Relaxed structures: R-3m RbTbSe2(0001) on Fm-3m ZrO2(111)

6 cells of RbTbSe2(0001) on 8 of ZrO2(111), with [1-100] along [10-1]; the film is strained by −1.6% and −1.6% in the plane and +1.1% along its normal. The learned potential PET-MAD placed the film on the substrate, for up to three pairs of terminations. DFT then relaxed up to 6 Å on each side of the interface, with the rest of the substrate held and the rest of the film rigid, and the same atoms of each slab alone.

The interface (112 O, 18 Rb, 36 Se, 18 Tb and 56 Zr atoms), relaxed in r2SCAN+rVV10:
240
Lattice="7.1852 0 0 0 12.4452 0 0 0 60.48" pbc="T T F"
O 0.003 2.074 7.583
O 3.596 2.074 7.583
O 1.799 5.186 7.583
O 5.392 5.186 7.583
O 0.003 8.297 7.583
O 3.596 8.297 7.583
O 1.799 11.408 7.583
O 5.392 11.408 7.583
Zr 1.795 3.103 8.378
Zr 5.387 3.103 8.378
Zr 3.591 6.214 8.378
Zr 7.184 6.214 8.378
Zr 1.795 9.326 8.378
Zr 5.387 9.326 8.378
Zr 3.591 12.437 8.378
Zr 7.184 12.437 8.378
O 1.798 1.035 9.118
O 5.391 1.035 9.118
O 0.002 4.146 9.118
O 3.595 4.146 9.118
O 1.798 7.258 9.118
O 5.391 7.258 9.118
O 0.002 10.369 9.118
O 3.595 10.369 9.118
O 1.797 3.109 10.525
O 5.39 3.109 10.525
O 0.001 6.221 10.525
O 3.593 6.221 10.525
O 1.797 9.332 10.525
O 5.39 9.332 10.525
O 0.001 12.443 10.525
O 3.593 12.443 10.525
Zr 1.792 1.035 11.271
Zr 5.385 1.035 11.271
Zr 3.588 4.146 11.271
Zr 7.181 4.146 11.271
Zr 1.792 7.257 11.271
Zr 5.385 7.257 11.271
Zr 3.588 10.369 11.271
Zr 7.181 10.369 11.271
O 0.001 2.072 12
O 3.593 2.072 12
O 1.797 5.184 12
O 5.39 5.184 12
O 0.001 8.295 12
O 3.593 8.295 12
O 1.797 11.406 12
O 5.39 11.406 12
O 1.796 1.037 13.47
O 5.389 1.037 13.47
O 0 4.148 13.47
O 3.593 4.148 13.47
O 1.796 7.26 13.47
O 5.389 7.26 13.47
O 0 10.371 13.47
O 3.593 10.371 13.47
Zr 0 2.074 14.203
Zr 3.593 2.074 14.203
Zr 1.796 5.186 14.203
Zr 5.389 5.186 14.203
Zr 0 8.297 14.203
Zr 3.593 8.297 14.203
Zr 1.796 11.408 14.203
Zr 5.389 11.408 14.203
O 0 0 14.937
O 3.593 0 14.937
O 1.796 3.111 14.937
O 5.389 3.111 14.937
O 0 6.223 14.937
O 3.593 6.223 14.937
O 1.796 9.334 14.937
O 5.389 9.334 14.937
O 0 2.074 16.403
O 3.593 2.074 16.403
O 1.796 5.186 16.403
O 5.389 5.186 16.403
O 0 8.297 16.403
O 3.593 8.297 16.403
O 1.796 11.408 16.403
O 5.389 11.408 16.403
Zr 0 0 17.137
Zr 3.593 0 17.137
Zr 1.796 3.111 17.137
Zr 5.389 3.111 17.137
Zr 0 6.223 17.137
Zr 3.593 6.223 17.137
Zr 1.796 9.334 17.137
Zr 5.389 9.334 17.137
O 1.796 1.037 17.87
O 5.389 1.037 17.87
O 0 4.148 17.87
O 3.593 4.148 17.87
O 1.796 7.26 17.87
O 5.389 7.26 17.87
O 0 10.371 17.87
O 3.593 10.371 17.87
O 0 0 19.337
O 3.593 0 19.337
O 1.796 3.111 19.337
O 5.389 3.111 19.337
O 0 6.223 19.337
O 3.593 6.223 19.337
O 1.796 9.334 19.337
O 5.389 9.334 19.337
Zr 1.796 1.037 20.07
Zr 5.389 1.037 20.07
Zr 0 4.148 20.07
Zr 3.593 4.148 20.07
Zr 1.796 7.26 20.07
Zr 5.389 7.26 20.07
Zr 0 10.371 20.07
Zr 3.593 10.371 20.07
O 0 2.074 20.803
O 3.593 2.074 20.803
O 1.796 5.186 20.803
O 5.389 5.186 20.803
O 0 8.297 20.803
O 3.593 8.297 20.803
O 1.796 11.408 20.803
O 5.389 11.408 20.803
O 3.578 4.115 22.247
O 3.603 10.338 22.243
O 1.79 1.109 22.297
O 5.375 1.062 22.338
O 0.058 4.105 22.271
O 1.803 7.285 22.336
O 5.401 7.33 22.3
O 7.128 10.324 22.277
Zr 0.004 2.08 22.974
Zr 3.596 2.102 23.016
Zr 1.83 5.188 23.021
Zr 5.425 5.179 22.996
Zr 3.584 8.324 23.025
Zr 7.183 8.3 22.981
Zr 1.758 11.39 22.997
Zr 5.354 11.409 23.022
O 3.683 6.155 23.716
O 7.184 6.165 23.714
O 0.005 12.397 23.701
O 3.495 12.364 23.725
O 5.381 3.198 23.764
O 1.808 9.415 23.776
O 1.871 3.181 23.876
O 5.305 9.405 23.872
O 7.177 2.045 25.073
O 7.181 8.267 25.077
O 3.742 1.934 25.175
O 1.854 5.382 25.223
O 3.449 8.159 25.192
O 5.347 11.607 25.22
O 5.451 5.233 25.263
O 1.713 11.445 25.27
Zr 7.114 0.1 25.867
Zr 5.438 3.045 25.918
Zr 3.742 6.175 25.866
Zr 0.079 6.296 25.882
Zr 1.724 9.268 25.95
Zr 3.435 12.385 25.863
Zr 1.841 3.127 25.972
Zr 5.349 9.35 25.969
O 3.609 4.088 26.643
O 3.582 10.325 26.638
O 1.801 1.141 26.705
O 0.112 4.088 26.694
O 5.391 7.363 26.74
O 7.06 10.286 26.735
O 5.665 1.222 26.915
O 1.514 7.438 26.906
Rb 6.871 7.842 29.53
Rb 6.773 3.619 29.608
Rb 6.752 11.992 29.573
Se 0.811 1.587 31.732
Se 4.362 3.664 31.708
Se 0.813 5.737 31.7
Se 4.387 7.819 31.671
Se 0.816 9.907 31.705
Se 4.364 11.971 31.702
Tb 5.565 1.594 33.295
Tb 2.009 3.671 33.292
Tb 5.57 5.748 33.271
Tb 2.021 7.819 33.265
Tb 5.571 9.888 33.272
Tb 2.011 11.964 33.297
Se 3.185 1.596 34.9
Se 6.785 3.675 34.885
Se 3.19 5.751 34.885
Se 6.797 7.818 34.871
Se 3.192 9.884 34.887
Se 6.785 11.96 34.887
Rb 0.796 1.595 37.28
Rb 4.389 3.669 37.28
Rb 0.796 5.744 37.28
Rb 4.389 7.818 37.28
Rb 0.796 9.892 37.28
Rb 4.389 11.966 37.28
Se 5.585 1.596 39.682
Se 1.993 3.67 39.682
Se 5.585 5.744 39.682
Se 1.993 7.818 39.682
Se 5.585 9.892 39.682
Se 1.993 11.967 39.682
Tb 3.192 1.596 41.273
Tb 6.785 3.67 41.273
Tb 3.192 5.744 41.273
Tb 6.785 7.818 41.273
Tb 3.192 9.893 41.273
Tb 6.785 11.967 41.273
Se 0.796 1.595 42.863
Se 4.389 3.669 42.863
Se 0.796 5.743 42.863
Se 4.389 7.817 42.863
Se 0.796 9.891 42.863
Se 4.389 11.966 42.863
Rb 5.587 1.595 45.265
Rb 1.994 3.669 45.265
Rb 5.587 5.744 45.265
Rb 1.994 7.818 45.265
Rb 5.587 9.892 45.265
Rb 1.994 11.966 45.265
Se 3.19 1.596 47.667
Se 6.783 3.67 47.667
Se 3.19 5.744 47.667
Se 6.783 7.818 47.667
Se 3.19 9.892 47.667
Se 6.783 11.967 47.667
Tb 0.814 1.593 49.256
Tb 4.371 3.666 49.259
Tb 0.814 5.742 49.256
Tb 4.371 7.814 49.259
Tb 0.814 9.89 49.256
Tb 4.371 11.963 49.259
Se 5.573 1.593 50.835
Se 2.011 3.669 50.837
Se 5.573 5.742 50.835
Se 2.011 7.817 50.837
Se 5.573 9.89 50.835
Se 2.011 11.965 50.837
Rb 6.793 3.664 52.961
Rb 6.793 7.812 52.961
Rb 6.793 11.961 52.961

The strained slab of R-3m RbTbSe2(0001) alone (18 Rb, 36 Se and 18 Tb atoms), relaxed in r2SCAN+rVV10:
72
Lattice="7.1852 0 0 0 12.4452 0 0 0 38.4" pbc="T T F"
Rb 6.763 3.669 7.573
Rb 6.763 7.818 7.573
Rb 6.763 11.966 7.573
Se 0.804 1.595 9.627
Se 4.359 3.669 9.625
Se 0.804 5.744 9.627
Se 4.359 7.818 9.625
Se 0.804 9.892 9.627
Se 4.359 11.966 9.625
Tb 5.556 1.595 11.221
Tb 2.005 3.669 11.219
Tb 5.556 5.743 11.221
Tb 2.005 7.818 11.219
Tb 5.556 9.892 11.221
Tb 2.005 11.966 11.219
Se 3.176 1.595 12.81
Se 6.783 3.669 12.806
Se 3.176 5.744 12.81
Se 6.783 7.818 12.806
Se 3.176 9.892 12.81
Se 6.783 11.966 12.806
Rb 0.79 1.594 15.202
Rb 4.382 3.668 15.202
Rb 0.79 5.742 15.202
Rb 4.382 7.816 15.202
Rb 0.79 9.89 15.202
Rb 4.382 11.965 15.202
Se 5.579 1.594 17.604
Se 1.986 3.668 17.604
Se 5.579 5.742 17.604
Se 1.986 7.817 17.604
Se 5.579 9.891 17.604
Se 1.986 11.965 17.604
Tb 3.186 1.594 19.195
Tb 6.778 3.668 19.195
Tb 3.186 5.743 19.195
Tb 6.778 7.817 19.195
Tb 3.186 9.891 19.195
Tb 6.778 11.965 19.195
Se 0.789 1.593 20.785
Se 4.382 3.667 20.785
Se 0.789 5.742 20.785
Se 4.382 7.816 20.785
Se 0.789 9.89 20.785
Se 4.382 11.964 20.785
Rb 5.58 1.594 23.187
Rb 1.987 3.668 23.187
Rb 5.58 5.742 23.187
Rb 1.987 7.816 23.187
Rb 5.58 9.89 23.187
Rb 1.987 11.965 23.187
Se 3.183 1.594 25.589
Se 6.776 3.668 25.589
Se 3.183 5.742 25.589
Se 6.776 7.817 25.589
Se 3.183 9.891 25.589
Se 6.776 11.965 25.589
Tb 0.807 1.592 27.178
Tb 4.364 3.665 27.181
Tb 0.807 5.74 27.178
Tb 4.364 7.813 27.181
Tb 0.807 9.889 27.178
Tb 4.364 11.961 27.181
Se 5.567 1.592 28.756
Se 2.004 3.667 28.759
Se 5.567 5.74 28.756
Se 2.004 7.816 28.759
Se 5.567 9.888 28.756
Se 2.004 11.964 28.759
Rb 6.786 3.663 30.883
Rb 6.786 7.811 30.883
Rb 6.786 11.959 30.883
